Relaxed structures from a DFT study of cyclo[CH2CH2CHCHCH] adsorbed on Si-terminated MnP-type RhSi(011) (axes b < a < c)

They can include metastable forms and reference structures, such as a clean host or a free molecule. Learned potentials proposed many of the starting structures, and made any amorphous part.

A slab (C5H7Rh48Si48), relaxed in rev-vdW-DF2 with the first 48 atoms held:
108
Lattice="13.2151 0 0 -5.5688 11.9845 0 0 0 25" pbc="T T F"
Si 12.645 1.027 6
Si 5.431 1.414 6
Si 7.949 4.023 6
Si 0.735 4.41 6
Si 3.253 7.019 6
Si 9.255 7.406 6
Si -1.443 10.016 6
Si 4.559 10.403 6
Rh 10.353 0.718 6.726
Rh 1.421 2.201 6.726
Rh 5.657 3.714 6.726
Rh 9.94 5.197 6.726
Rh 0.961 6.71 6.726
Rh 5.244 8.194 6.726
Rh -3.735 9.707 6.726
Rh 0.548 11.19 6.726
Rh 3.475 0.243 6.992
Rh 7.711 1.756 6.992
Rh -1.221 3.239 6.992
Rh 3.015 4.752 6.992
Rh 7.298 6.235 6.992
Rh -1.681 7.748 6.992
Rh 2.602 9.231 6.992
Rh 6.838 10.744 6.992
Si 3.701 2.543 7.718
Si 9.702 2.93 7.718
Si -0.995 5.539 7.718
Si 5.006 5.926 7.718
Si 7.524 8.535 7.718
Si 0.31 8.922 7.718
Si 2.828 11.531 7.718
Si -4.386 11.918 7.718
Si 0.161 2.173 8.795
Si 6.162 2.559 8.795
Si 8.68 5.169 8.795
Si 1.466 5.556 8.795
Si 3.984 8.165 8.795
Si -3.23 8.552 8.795
Si -0.712 11.161 8.795
Si 5.289 11.548 8.795
Rh 6.848 0.35 9.521
Rh 11.084 1.863 9.521
Rh 2.152 3.346 9.521
Rh 6.388 4.859 9.521
Rh -2.544 6.343 9.521
Rh 1.692 7.856 9.521
Rh 5.975 9.339 9.521
Rh -3.004 10.852 9.521
Rh 4.227 1.394 9.721
Rh 8.44 2.918 9.731
Rh -0.472 4.39 9.732
Rh 3.747 5.918 9.734
Rh 8.048 7.381 9.716
Rh -0.953 8.917 9.729
Rh 3.356 10.382 9.727
Rh 7.563 11.907 9.739
Si 9.124 0.703 10.474
Si 1.95 1.072 10.456
Si 4.43 3.701 10.49
Si 10.451 4.071 10.479
Si -0.27 6.703 10.475
Si 5.764 7.082 10.479
Si 8.245 9.709 10.472
Si 1.056 10.072 10.472
Si 11.692 0.788 11.643
Si 9.425 6.418 11.65
Si 5.605 0.461 11.663
Si 0.926 3.461 11.672
Si 7.002 3.778 11.671
Si 2.308 6.768 11.663
Si 4.789 9.403 11.694
Si -2.441 9.798 11.715
Rh 3.31 0.162 12.235
Rh 7.118 6.138 12.232
Rh -1.698 7.567 12.239
Rh 2.445 9.146 12.237
Rh 7.713 1.565 12.257
Rh -1.377 3.155 12.259
Rh 3.013 4.559 12.267
Rh 6.817 10.571 12.283
Rh 0.704 1.144 12.416
Rh 8.811 8.575 12.389
Rh 5.017 2.635 12.506
Rh 9.237 4.147 12.502
Rh 0.31 5.635 12.498
Rh 4.529 7.139 12.458
Rh -0.169 10.147 12.486
Rh 4.143 11.61 12.486
Si 9.938 1.934 13.038
Si 2.7 2.304 13.05
Si -1.987 5.335 13.036
Si 0.538 7.944 13.02
Si 1.836 11.313 13.025
Si 5.246 4.944 13.073
Si -4.158 10.924 13.243
Si 6.551 8.3 13.263
C 6.87 10.51 14.509
H 6.227 11.354 14.788
H -4.008 8.628 14.987
C 6.393 9.13 14.98
C -4.871 10.649 14.983
H 5.329 9.124 15.267
H -4.753 11.524 15.643
C 8.698 9.319 15.69
C 7.347 8.712 16.104
H 7.401 7.621 16.245
H -3.829 9.471 16.534
H 7.008 9.154 17.058

A slab (C5H7Rh48Si48), relaxed in rev-vdW-DF2 with the first 48 atoms held:
108
Lattice="13.2151 0 0 -5.5688 11.9845 0 0 0 25" pbc="T T F"
Si 12.645 1.027 6
Si 5.431 1.414 6
Si 7.949 4.023 6
Si 0.735 4.41 6
Si 3.253 7.019 6
Si 9.255 7.406 6
Si -1.443 10.016 6
Si 4.559 10.403 6
Rh 10.353 0.718 6.726
Rh 1.421 2.201 6.726
Rh 5.657 3.714 6.726
Rh 9.94 5.197 6.726
Rh 0.961 6.71 6.726
Rh 5.244 8.194 6.726
Rh -3.735 9.707 6.726
Rh 0.548 11.19 6.726
Rh 3.475 0.243 6.992
Rh 7.711 1.756 6.992
Rh -1.221 3.239 6.992
Rh 3.015 4.752 6.992
Rh 7.298 6.235 6.992
Rh -1.681 7.748 6.992
Rh 2.602 9.231 6.992
Rh 6.838 10.744 6.992
Si 3.701 2.543 7.718
Si 9.702 2.93 7.718
Si -0.995 5.539 7.718
Si 5.006 5.926 7.718
Si 7.524 8.535 7.718
Si 0.31 8.922 7.718
Si 2.828 11.531 7.718
Si -4.386 11.918 7.718
Si 0.161 2.173 8.795
Si 6.162 2.559 8.795
Si 8.68 5.169 8.795
Si 1.466 5.556 8.795
Si 3.984 8.165 8.795
Si -3.23 8.552 8.795
Si -0.712 11.161 8.795
Si 5.289 11.548 8.795
Rh 6.848 0.35 9.521
Rh 11.084 1.863 9.521
Rh 2.152 3.346 9.521
Rh 6.388 4.859 9.521
Rh -2.544 6.343 9.521
Rh 1.692 7.856 9.521
Rh 5.975 9.339 9.521
Rh -3.004 10.852 9.521
Rh 4.237 1.399 9.695
Rh 8.44 2.922 9.734
Rh -0.467 4.39 9.73
Rh 3.745 5.917 9.73
Rh 8.047 7.391 9.734
Rh -0.954 8.916 9.731
Rh 3.351 10.383 9.732
Rh 7.574 11.927 9.749
Si 1.958 1.085 10.446
Si 9.111 0.708 10.476
Si 4.424 3.702 10.481
Si 10.45 4.081 10.475
Si -0.27 6.702 10.475
Si 5.752 7.073 10.491
Si 8.269 9.698 10.497
Si 1.054 10.069 10.472
Si 5.601 0.456 11.646
Si 11.65 0.755 11.641
Si 0.958 3.409 11.713
Si 6.992 3.79 11.674
Si 9.425 6.462 11.669
Si 2.317 6.77 11.664
Si 4.733 9.434 11.669
Si -2.442 9.802 11.721
Rh 3.296 0.168 12.145
Rh -1.388 3.145 12.242
Rh 3.006 4.556 12.24
Rh 6.826 10.529 12.212
Rh 7.697 1.575 12.257
Rh 7.125 6.156 12.266
Rh -1.689 7.572 12.253
Rh 2.43 9.149 12.256
Rh 0.635 1.092 12.422
Rh 5 2.618 12.474
Rh 9.23 4.16 12.492
Rh 0.318 5.618 12.484
Rh 4.534 7.153 12.506
Rh 8.835 8.632 12.516
Rh -0.177 10.146 12.48
Rh 4.121 11.616 12.497
Si 9.918 1.948 13.032
Si -1.981 5.332 13.015
Si 0.536 7.93 13.028
Si 1.814 11.324 13.035
Si 5.21 4.92 13.065
Si 6.53 8.34 13.085
Si 2.724 2.263 13.241
Si -4.146 10.958 13.281
C 0.935 1.144 14.656
H -0.113 1.423 14.825
C 2.011 2.113 15.036
H -1.999 11.582 15.085
C -4.187 11.728 15.054
H 1.638 3.106 15.33
H -4.955 11.226 15.664
C -2.817 11.887 15.759
C 2.887 1.408 16.08
H 3.937 1.742 16.062
H -2.75 11.257 16.657
H 2.49 1.627 17.086

A slab (C5H7Rh48Si48), relaxed in rev-vdW-DF2 with the first 48 atoms held:
108
Lattice="13.2151 0 0 -5.5688 11.9845 0 0 0 25" pbc="T T F"
Si 12.645 1.027 6
Si 5.431 1.414 6
Si 7.949 4.023 6
Si 0.735 4.41 6
Si 3.253 7.019 6
Si 9.255 7.406 6
Si -1.443 10.016 6
Si 4.559 10.403 6
Rh 10.353 0.718 6.726
Rh 1.421 2.201 6.726
Rh 5.657 3.714 6.726
Rh 9.94 5.197 6.726
Rh 0.961 6.71 6.726
Rh 5.244 8.194 6.726
Rh -3.735 9.707 6.726
Rh 0.548 11.19 6.726
Rh 3.475 0.243 6.992
Rh 7.711 1.756 6.992
Rh -1.221 3.239 6.992
Rh 3.015 4.752 6.992
Rh 7.298 6.235 6.992
Rh -1.681 7.748 6.992
Rh 2.602 9.231 6.992
Rh 6.838 10.744 6.992
Si 3.701 2.543 7.718
Si 9.702 2.93 7.718
Si -0.995 5.539 7.718
Si 5.006 5.926 7.718
Si 7.524 8.535 7.718
Si 0.31 8.922 7.718
Si 2.828 11.531 7.718
Si -4.386 11.918 7.718
Si 0.161 2.173 8.795
Si 6.162 2.559 8.795
Si 8.68 5.169 8.795
Si 1.466 5.556 8.795
Si 3.984 8.165 8.795
Si -3.23 8.552 8.795
Si -0.712 11.161 8.795
Si 5.289 11.548 8.795
Rh 6.848 0.35 9.521
Rh 11.084 1.863 9.521
Rh 2.152 3.346 9.521
Rh 6.388 4.859 9.521
Rh -2.544 6.343 9.521
Rh 1.692 7.856 9.521
Rh 5.975 9.339 9.521
Rh -3.004 10.852 9.521
Rh 4.228 1.394 9.722
Rh 8.44 2.918 9.731
Rh -0.472 4.391 9.732
Rh 3.747 5.918 9.734
Rh 8.048 7.382 9.716
Rh -0.953 8.916 9.73
Rh 3.356 10.382 9.728
Rh 7.562 11.905 9.739
Si 9.124 0.703 10.475
Si 1.95 1.073 10.451
Si 4.43 3.701 10.49
Si 10.451 4.072 10.478
Si -0.27 6.702 10.476
Si 5.761 7.084 10.477
Si 8.245 9.708 10.473
Si 1.057 10.072 10.473
Si 11.692 0.787 11.642
Si 5.605 0.461 11.664
Si 0.927 3.46 11.672
Si 7.003 3.777 11.669
Si 9.428 6.425 11.652
Si 2.308 6.768 11.663
Si 4.785 9.405 11.693
Si -2.432 9.799 11.713
Rh 3.308 0.157 12.234
Rh 7.12 6.141 12.221
Rh -1.695 7.568 12.242
Rh 2.446 9.146 12.239
Rh 7.713 1.565 12.258
Rh -1.378 3.156 12.259
Rh 3.014 4.559 12.267
Rh 6.813 10.567 12.285
Rh 0.705 1.145 12.406
Rh 8.819 8.591 12.398
Rh 5.018 2.635 12.506
Rh 9.237 4.15 12.499
Rh 0.312 5.635 12.498
Rh 4.53 7.141 12.463
Rh -0.167 10.148 12.489
Rh 4.144 11.613 12.489
Si 9.937 1.937 13.037
Si 2.702 2.302 13.048
Si -1.987 5.336 13.035
Si 0.54 7.943 13.023
Si 1.837 11.315 13.027
Si 5.248 4.944 13.071
Si 6.542 8.295 13.253
Si -4.159 10.91 13.255
C 6.852 10.504 14.515
H 6.034 11.183 14.788
H 8.652 8.096 15.026
C 6.663 9.048 14.989
C -4.965 10.946 14.993
H 0.613 0.019 15.311
H 5.77 8.93 15.621
C 7.974 8.646 15.711
C -4.575 9.973 16.111
H -3.486 9.878 16.244
H 7.786 7.978 16.564
H 8.218 10.332 17.066

A slab (C5H7Rh48Si48), relaxed in rev-vdW-DF2 with the first 48 atoms held:
108
Lattice="13.2151 0 0 -5.5688 11.9845 0 0 0 25" pbc="T T F"
Si 12.645 1.027 6
Si 5.431 1.414 6
Si 7.949 4.023 6
Si 0.735 4.41 6
Si 3.253 7.019 6
Si 9.255 7.406 6
Si -1.443 10.016 6
Si 4.559 10.403 6
Rh 10.353 0.718 6.726
Rh 1.421 2.201 6.726
Rh 5.657 3.714 6.726
Rh 9.94 5.197 6.726
Rh 0.961 6.71 6.726
Rh 5.244 8.194 6.726
Rh -3.735 9.707 6.726
Rh 0.548 11.19 6.726
Rh 3.475 0.243 6.992
Rh 7.711 1.756 6.992
Rh -1.221 3.239 6.992
Rh 3.015 4.752 6.992
Rh 7.298 6.235 6.992
Rh -1.681 7.748 6.992
Rh 2.602 9.231 6.992
Rh 6.838 10.744 6.992
Si 3.701 2.543 7.718
Si 9.702 2.93 7.718
Si -0.995 5.539 7.718
Si 5.006 5.926 7.718
Si 7.524 8.535 7.718
Si 0.31 8.922 7.718
Si 2.828 11.531 7.718
Si -4.386 11.918 7.718
Si 0.161 2.173 8.795
Si 6.162 2.559 8.795
Si 8.68 5.169 8.795
Si 1.466 5.556 8.795
Si 3.984 8.165 8.795
Si -3.23 8.552 8.795
Si -0.712 11.161 8.795
Si 5.289 11.548 8.795
Rh 6.848 0.35 9.521
Rh 11.084 1.863 9.521
Rh 2.152 3.346 9.521
Rh 6.388 4.859 9.521
Rh -2.544 6.343 9.521
Rh 1.692 7.856 9.521
Rh 5.975 9.339 9.521
Rh -3.004 10.852 9.521
Rh 4.223 1.392 9.717
Rh 8.44 2.921 9.73
Rh -0.472 4.391 9.732
Rh 3.747 5.916 9.734
Rh 8.045 7.383 9.727
Rh -0.953 8.919 9.726
Rh 3.35 10.383 9.732
Rh 7.565 11.913 9.713
Si 9.12 0.709 10.477
Si 1.933 1.075 10.475
Si 4.427 3.7 10.484
Si 10.448 4.075 10.481
Si -0.266 6.705 10.47
Si 5.75 7.079 10.5
Si 8.264 9.71 10.46
Si 1.051 10.073 10.478
Si 5.601 0.47 11.661
Si 11.699 0.785 11.657
Si 0.923 3.446 11.675
Si 7.003 3.798 11.67
Si 9.427 6.434 11.653
Si 2.325 6.785 11.668
Si 4.747 9.448 11.673
Si -2.445 9.816 11.72
Rh 3.309 0.174 12.228
Rh -1.689 7.572 12.232
Rh 6.845 10.555 12.186
Rh 7.706 1.582 12.258
Rh -1.383 3.161 12.257
Rh 3.008 4.568 12.264
Rh 7.123 6.163 12.274
Rh 2.436 9.161 12.255
Rh 8.829 8.599 12.423
Rh 0.698 1.137 12.46
Rh 5.011 2.645 12.505
Rh 9.234 4.161 12.505
Rh 0.318 5.636 12.488
Rh 4.542 7.177 12.526
Rh -0.174 10.156 12.493
Rh 4.137 11.627 12.495
Si 9.935 1.946 13.038
Si -1.98 5.343 13.032
Si 0.536 7.946 13.02
Si 1.826 11.333 13.035
Si 2.699 2.307 13.062
Si 5.232 4.949 13.052
Si 6.552 8.371 13.101
Si -4.19 10.924 13.302
H 9.191 7.817 14.733
H -2.251 9.462 14.973
C -4.084 10.713 15.243
H -3.794 11.711 15.611
C 9.213 8.334 15.729
C -3.106 9.585 15.656
C 7.822 10.226 15.769
H 6.939 10.862 15.85
C 7.855 8.904 16.034
H 9.562 7.577 16.448
H 7.013 8.312 16.397
H -2.707 9.813 16.659

A slab (C5H7Rh48Si48), relaxed in rev-vdW-DF2 with the first 48 atoms held:
108
Lattice="13.2151 0 0 -5.5688 11.9845 0 0 0 25" pbc="T T F"
Si 12.645 1.027 6
Si 5.431 1.414 6
Si 7.949 4.023 6
Si 0.735 4.41 6
Si 3.253 7.019 6
Si 9.255 7.406 6
Si -1.443 10.016 6
Si 4.559 10.403 6
Rh 10.353 0.718 6.726
Rh 1.421 2.201 6.726
Rh 5.657 3.714 6.726
Rh 9.94 5.197 6.726
Rh 0.961 6.71 6.726
Rh 5.244 8.194 6.726
Rh -3.735 9.707 6.726
Rh 0.548 11.19 6.726
Rh 3.475 0.243 6.992
Rh 7.711 1.756 6.992
Rh -1.221 3.239 6.992
Rh 3.015 4.752 6.992
Rh 7.298 6.235 6.992
Rh -1.681 7.748 6.992
Rh 2.602 9.231 6.992
Rh 6.838 10.744 6.992
Si 3.701 2.543 7.718
Si 9.702 2.93 7.718
Si -0.995 5.539 7.718
Si 5.006 5.926 7.718
Si 7.524 8.535 7.718
Si 0.31 8.922 7.718
Si 2.828 11.531 7.718
Si -4.386 11.918 7.718
Si 0.161 2.173 8.795
Si 6.162 2.559 8.795
Si 8.68 5.169 8.795
Si 1.466 5.556 8.795
Si 3.984 8.165 8.795
Si -3.23 8.552 8.795
Si -0.712 11.161 8.795
Si 5.289 11.548 8.795
Rh 6.848 0.35 9.521
Rh 11.084 1.863 9.521
Rh 2.152 3.346 9.521
Rh 6.388 4.859 9.521
Rh -2.544 6.343 9.521
Rh 1.692 7.856 9.521
Rh 5.975 9.339 9.521
Rh -3.004 10.852 9.521
Rh 4.219 1.394 9.729
Rh 8.442 2.92 9.726
Rh -0.473 4.39 9.717
Rh 3.744 5.917 9.732
Rh 8.046 7.387 9.729
Rh -0.951 8.91 9.733
Rh 7.564 11.913 9.724
Rh 3.361 10.397 9.752
Si 9.149 0.711 10.527
Si 1.923 1.085 10.472
Si 4.425 3.703 10.477
Si 10.453 4.072 10.47
Si -0.269 6.696 10.485
Si 5.749 7.075 10.475
Si 8.256 9.698 10.469
Si 1.056 10.068 10.485
Si 5.611 0.469 11.655
Si 11.626 0.822 11.691
Si 0.905 3.465 11.659
Si 7 3.77 11.654
Si 9.441 6.453 11.668
Si 2.298 6.788 11.663
Si 4.725 9.44 11.662
Si -2.379 9.78 11.663
Rh 7.727 1.567 12.24
Rh -1.388 3.176 12.23
Rh 7.131 6.156 12.245
Rh 6.831 10.561 12.227
Rh 3.305 0.173 12.252
Rh 3.007 4.576 12.257
Rh -1.687 7.568 12.267
Rh 2.421 9.14 12.272
Rh 0.689 1.164 12.477
Rh 5.004 2.634 12.5
Rh 9.213 4.154 12.459
Rh 0.313 5.639 12.506
Rh 4.531 7.157 12.497
Rh 8.835 8.632 12.494
Rh -0.161 10.161 12.506
Rh 4.145 11.569 12.581
Si 2.69 2.342 13.032
Si 5.238 4.941 13.033
Si 6.537 8.329 13.027
Si -4.16 10.945 13.015
Si 1.829 11.349 13.026
Si -1.998 5.314 13.052
Si 0.537 7.94 13.066
Si 9.917 2.01 13.293
H 6.037 11.721 14.61
C 4.999 11.982 14.823
C 10.129 1.409 15.111
H 4.15 9.985 15.066
C 4.008 11.066 15.1
H 7.964 1.809 15.348
H 1.867 11.5 15.476
H 10.876 2 15.661
C 8.77 1.252 15.853
C 2.881 11.717 15.871
H 8.846 1.652 16.874
H 2.875 11.305 16.896
